Relaxed surfaces of Ti3Sb4Co2Cu2 (P-4m2)

Miller indices refer to the conventional cell with roughly a = 4.2 Å, c = 11.8 Å. A slab's termination, or an adsorbate's site, needn't be the most stable one. Unless it was free, the lattice is the bulk crystal's, which may come from another functional.

A (001) slab (4 Co, 4 Cu, 8 Sb and 6 Ti atoms), relaxed in r2SCAN with the first 12 atoms held:
22
Lattice="4.1685 0 0 0 8.3371 0 0 0 24.935" pbc="T T F"
Cu 2.084 0 10.248
Cu 2.084 4.169 10.248
Sb 0 0 11.736
Ti 2.084 2.084 11.747
Sb 0 4.169 11.736
Ti 2.084 6.253 11.747
Co 0 2.084 13.207
Co 0 6.253 13.207
Ti 0 0 14.66
Sb 2.084 2.084 14.66
Ti 0 4.169 14.66
Sb 2.084 6.253 14.66
Sb 2.084 6.349 8.522
Sb 2.084 2.012 8.676
Cu 0 3.421 9.066
Cu 0 5.898 9.795
Co 2.084 0.001 16.105
Co 2.084 4.168 16.104
Ti 2.084 2.083 17.471
Ti 2.084 6.254 17.469
Sb 0 0 17.698
Sb 0 4.169 17.695

A (110) slab (8 Co, 8 Cu, 16 Sb and 12 Ti atoms), relaxed in r2SCAN:
44
Lattice="5.8952 0 0 0 11.7232 0 0 0 26.4904" pbc="T T F"
Co 4.53 10.19 7.741
Sb 0.086 5.88 8.59
Sb 0.205 0.137 8.722
Sb 2.89 2.686 8.67
Sb 2.796 8.651 8.675
Ti 5.714 3.022 8.911
Ti 5.867 8.889 8.898
Ti 3.171 11.535 9.014
Cu 3.82 4.913 9.5
Cu 1.486 4.439 10.243
Cu 4.416 7.244 10.235
Co 1.541 10.273 10.347
Co 4.488 1.434 10.367
Ti 3 2.919 11.723
Ti 2.97 8.814 11.691
Ti 0.035 11.719 11.723
Sb 2.985 0.004 11.849
Sb 0.061 2.945 11.797
Sb 2.958 5.853 11.823
Sb 5.894 8.785 11.767
Co 1.512 1.48 13.235
Cu 1.486 7.336 13.223
Cu 4.433 4.387 13.268
Co 4.46 10.243 13.255
Sb 0.037 11.72 14.642
Sb 2.946 2.938 14.723
Sb 0.011 5.87 14.668
Sb 3.009 8.778 14.694
Ti 2.983 0.004 14.767
Ti 0.022 2.909 14.799
Ti 0.053 8.804 14.768
Co 4.489 1.451 16.143
Co 1.54 10.289 16.124
Cu 4.434 7.284 16.247
Cu 1.468 4.479 16.255
Cu 0.872 6.81 16.99
Ti 0.223 0.188 17.477
Ti 2.92 2.834 17.593
Ti 2.766 8.702 17.579
Sb 5.743 3.072 17.815
Sb 5.838 9.037 17.821
Sb 3.153 11.587 17.769
Sb 3.034 5.843 17.9
Co 1.582 1.534 18.75

A (100) slab (6 Co, 6 Cu, 12 Sb and 9 Ti atoms), relaxed in r2SCAN with the first 11 atoms held:
33
Lattice="4.1685 0 0 0 11.7232 0 0 0 25.1214" pbc="T T F"
Ti 0 0 11.519
Co 2.084 1.453 11.519
Sb 0 2.925 11.519
Cu 2.084 7.31 11.519
Sb 0 8.799 11.519
Sb 2.084 0 13.603
Ti 2.084 2.914 13.603
Cu 0 4.413 13.603
Sb 2.084 5.862 13.603
Ti 2.084 8.81 13.603
Co 0 10.27 13.603
Sb 0 2.868 7.198
Sb 0 9.028 7.174
Cu 2.084 7.488 7.344
Ti 0 0.048 7.545
Co 2.084 1.479 7.587
Cu 0 4.415 9.337
Ti 2.084 2.894 9.367
Sb 2.084 5.886 9.374
Ti 2.084 8.78 9.378
Co 0 10.287 9.461
Sb 2.084 11.681 9.516
Co 2.084 1.537 15.694
Sb 0 2.916 15.651
Cu 2.084 7.23 15.743
Sb 0 8.746 15.657
Ti 0 11.689 15.739
Cu 0 4.647 17.504
Ti 2.084 2.99 17.556
Co 0 10.329 17.569
Ti 2.084 8.97 17.664
Sb 2.084 0.152 17.946
Sb 2.084 5.997 18.057

A (114) slab (10 Co, 10 Cu, 20 Sb and 15 Ti atoms), relaxed in r2SCAN:
55
Lattice="5.8952 0 0 0 16.6267 0 0 0 23.0377" pbc="T T F"
Sb 5.67 14.15 7.003
Sb 5.862 6.432 7.175
Sb 0.297 2.102 7.312
Cu 1.45 4.317 7.29
Sb 5.807 10.321 7.343
Ti 3.015 6.467 7.522
Ti 2.696 14.317 7.504
Ti 2.909 10.371 7.639
Co 1.577 8.348 7.696
Co 1.475 12.372 7.683
Cu 0.912 16.326 7.676
Sb 2.926 0.016 9.202
Cu 4.511 2.031 9.207
Ti 0.043 4.211 9.346
Sb 3.023 4.162 9.315
Co 4.451 6.254 9.446
Cu 4.477 14.556 9.36
Ti 0.086 8.308 9.508
Ti 0.05 12.376 9.515
Co 4.421 10.388 9.632
Sb 3.001 12.46 9.646
Sb 3.036 8.329 9.653
Ti 2.993 1.991 11.348
Cu 1.491 16.535 11.327
Sb 0.048 2.043 11.375
Co 1.537 4.105 11.369
Sb 0.059 6.176 11.519
Ti 2.994 6.176 11.519
Sb 5.872 14.489 11.519
Co 1.537 8.246 11.669
Sb 0.048 10.309 11.663
Ti 2.993 10.36 11.69
Cu 1.491 12.443 11.71
Co 4.421 1.964 13.405
Sb 3.036 4.023 13.385
Sb 3.001 16.518 13.391
Ti 0.086 4.043 13.53
Ti 0.05 16.602 13.522
Co 4.451 6.097 13.591
Ti 0.043 8.14 13.691
Sb 3.023 8.189 13.723
Cu 4.477 14.422 13.677
Cu 4.511 10.321 13.831
Sb 2.926 12.335 13.836
Co 1.577 4.003 15.342
Ti 2.909 1.981 15.399
Cu 0.912 12.652 15.362
Co 1.475 16.606 15.354
Ti 3.015 5.885 15.516
Ti 2.696 14.661 15.534
Sb 5.807 2.031 15.695
Cu 1.45 8.035 15.748
Sb 0.297 10.249 15.726
Sb 5.862 5.919 15.863
Sb 5.67 14.828 16.034
